Relaxed surfaces of SbCsK2 (Fm-3m)

Miller indices refer to the conventional cell with roughly a = 8.4 Å. A slab's termination, or an adsorbate's site, needn't be the most stable one. Unless it was free, the lattice is the bulk crystal's, which may come from another functional.

A (111) slab (6 Cs, 12 K and 6 Sb atoms), relaxed in r2SCAN+rVV10:
24
Lattice="5.9198 0 0 0 10.2534 0 0 0 30.8805" pbc="T T F"
Cs 0 3.5 8.196
K 0 7.256 9.038
K 2.96 1.309 9.239
Sb 2.96 5.029 10.3
Sb 0 0.118 10.596
K 2.96 8.458 11.362
K 0 3.483 11.785
Cs 0 6.931 12.919
Cs 2.96 1.635 12.963
K 2.96 5.115 14.184
K 0 0.02 14.253
Sb 0 3.418 15.44
Sb 2.96 8.544 15.44
K 0 6.816 16.627
K 2.96 1.721 16.696
Cs 2.96 5.201 17.917
Cs 0 10.158 17.961
K 0 3.353 19.096
K 2.96 8.631 19.518
Sb 0 6.718 20.284
Sb 2.96 1.806 20.58
K 2.96 5.526 21.642
K 0 9.833 21.842
Cs 0 3.335 22.684

A (331) slab (14 Cs, 28 K and 14 Sb atoms), relaxed in r2SCAN+rVV10 with the first 22 atoms held:
56
Lattice="11.8396 0 0 2.9599 12.9019 0 0 0 29.8244" pbc="T T F"
K 2.96 11.544 12.511
K 8.88 11.544 12.511
Sb 5.92 9.507 12.992
Sb 11.84 9.507 12.992
K 2.96 7.47 13.472
K 8.88 7.47 13.472
Cs 5.92 5.432 13.952
Cs 11.84 5.432 13.952
K 2.96 3.395 14.432
K 8.88 3.395 14.432
Sb 5.92 1.358 14.912
Sb 11.84 1.358 14.912
K 5.92 12.223 15.392
K 11.84 12.223 15.392
Cs 2.96 10.186 15.873
Cs 8.88 10.186 15.873
K 5.92 8.149 16.353
K 11.84 8.149 16.353
Sb 2.96 6.111 16.833
Sb 8.88 6.111 16.833
K 5.92 4.074 17.313
K 11.84 4.074 17.313
K 11.775 11.922 7.595
K 5.954 11.745 7.748
Cs 5.94 3.968 8.177
K 9.583 2.635 8.431
K 2.397 2.507 8.45
Sb 5.899 0.256 8.968
Sb 11.828 0.023 9.06
Cs 2.824 9.143 9.982
Cs 9.017 9.174 9.98
K 11.852 6.501 10.407
K 5.915 6.888 10.664
Sb 3.049 4.853 10.975
Sb 8.8 4.878 10.972
K 11.851 2.742 11.502
Cs 2.974 0.43 11.644
Cs 8.859 0.443 11.604
K 5.924 2.696 11.574
Cs 2.945 2.287 18.18
Cs 8.901 2.274 18.221
K 11.835 0.021 18.251
K 8.869 12.876 18.323
Sb 5.831 10.765 18.849
Sb 11.92 10.74 18.853
K 2.965 8.73 19.161
K 8.868 9.117 19.418
Cs 11.703 6.445 19.845
Cs 6.056 6.475 19.842
Sb 5.932 2.693 20.765
Sb 11.861 2.46 20.857
K 8.176 0.082 21.394
K 3.523 0.209 21.374
Cs 2.94 11.65 21.648
K 2.925 3.873 22.077
K 8.944 3.696 22.229

A (100) slab (8 Cs, 16 K and 8 Sb atoms), relaxed in r2SCAN+rVV10:
32
Lattice="8.3719 0 0 0 8.3719 0 0 0 33.1237" pbc="T T F"
K 2.093 2.093 8.18
K 2.093 6.279 8.18
Cs 5.047 0 9.152
Cs 7.511 4.186 9.152
Sb 0.136 0 10.023
Sb 4.05 4.186 10.023
K 2.093 2.093 12.105
K 2.093 6.279 12.105
K 6.279 2.093 12.198
K 6.279 6.279 12.198
Cs 0.066 0 14.378
Sb 4.209 0 14.399
Cs 4.119 4.186 14.378
Sb 8.349 4.186 14.399
K 6.279 2.093 16.544
K 6.279 6.279 16.544
K 2.093 2.093 16.58
K 2.093 6.279 16.58
Sb 0.023 0 18.725
Cs 4.252 0 18.746
Sb 4.163 4.186 18.725
Cs 8.305 4.186 18.746
K 2.093 2.093 20.925
K 2.093 6.279 20.925
K 6.279 2.093 21.019
K 6.279 6.279 21.019
Sb 4.322 0 23.101
Sb 8.236 4.186 23.101
Cs 0.861 0 23.972
Cs 3.325 4.186 23.972
K 6.279 2.093 24.943
K 6.279 6.279 24.943

A (311) slab (12 Cs, 24 K and 12 Sb atoms), relaxed in r2SCAN+rVV10 with the first 22 atoms held:
48
Lattice="10.2534 0 0 3.4178 11.3355 0 0 0 31.5253" pbc="T T F"
K 6.836 1.031 12.607
K 8.544 6.698 12.607
Cs 3.418 2.061 13.238
Cs 5.127 7.729 13.238
K 10.253 3.092 13.869
K 11.962 8.759 13.869
Sb 6.836 4.122 14.501
Sb 8.544 9.79 14.501
K 3.418 5.153 15.132
K 5.127 10.82 15.132
Cs 8.544 0.515 15.763
Cs 10.253 6.183 15.763
K 5.127 1.546 16.394
K 6.836 7.214 16.394
Sb 1.709 2.576 17.025
Sb 3.418 8.244 17.025
K 8.544 3.607 17.656
K 10.253 9.275 17.656
Cs 5.127 4.637 18.287
Cs 6.836 10.305 18.287
K 0 0 18.918
K 1.709 5.668 18.918
Cs 5.482 4.536 7.055
K 8.283 0.443 8.645
K 10.068 6.394 8.705
K 6.284 10.471 9.423
Sb 5.235 1.678 9.479
Sb 6.85 7.051 9.481
K 1.9 2.652 9.941
K 3.5 8.103 10.012
Cs 8.355 3.653 10.767
Cs 9.579 9.489 10.833
K 4.938 4.698 11.167
Sb 10.189 0.023 11.699
Sb 11.842 5.698 11.858
Sb 6.956 1 19.667
Sb 8.609 6.675 19.826
K 3.606 2 20.358
Cs 12.636 8.545 20.692
Cs 10.443 3.046 20.758
K 8.462 9.931 21.513
K 6.644 4.046 21.585
Sb 3.31 5.02 22.046
Sb 5.112 10.983 22.044
K 5.678 7.563 22.103
K 8.729 0.304 22.821
K 10.515 6.255 22.88
Cs 3.062 2.162 24.47

A (100) slab (12 Cs, 24 K and 12 Sb atoms), relaxed in r2SCAN+rVV10 with the first 12 atoms held:
48
Lattice="8.3719 0 0 0 8.3719 0 0 0 41.4956" pbc="T T F"
Sb 0 0 18.655
Cs 4.186 0 18.655
Cs 0 4.186 18.655
Sb 4.186 4.186 18.655
K 2.093 2.093 20.748
K 6.279 2.093 20.748
K 2.093 6.279 20.748
K 6.279 6.279 20.748
Cs 0 0 22.841
Sb 4.186 0 22.841
Sb 0 4.186 22.841
Cs 4.186 4.186 22.841
K 2.093 2.093 8.066
K 2.093 6.279 8.066
Cs 4.989 0 9.191
Cs 7.569 4.186 9.191
Sb 0.133 0 9.92
Sb 4.053 4.186 9.92
K 2.093 2.093 12.011
K 2.093 6.279 12.011
K 6.279 2.093 12.123
K 6.279 6.279 12.123
Cs 0.058 0 14.284
Sb 4.207 0 14.292
Cs 4.128 4.186 14.284
Sb 8.351 4.186 14.292
K 2.093 2.093 16.466
K 6.279 2.093 16.455
K 2.093 6.279 16.466
K 6.279 6.279 16.455
K 2.093 2.093 25.041
K 6.279 2.093 25.03
K 2.093 6.279 25.041
K 6.279 6.279 25.03
Sb 0.021 0 27.203
Cs 4.244 0 27.212
Sb 4.165 4.186 27.203
Cs 8.314 4.186 27.212
K 2.093 2.093 29.373
K 2.093 6.279 29.373
K 6.279 2.093 29.484
K 6.279 6.279 29.484
Sb 4.319 0 31.575
Sb 8.239 4.186 31.575
Cs 0.803 0 32.305
Cs 3.383 4.186 32.305
K 6.279 2.093 33.43
K 6.279 6.279 33.43
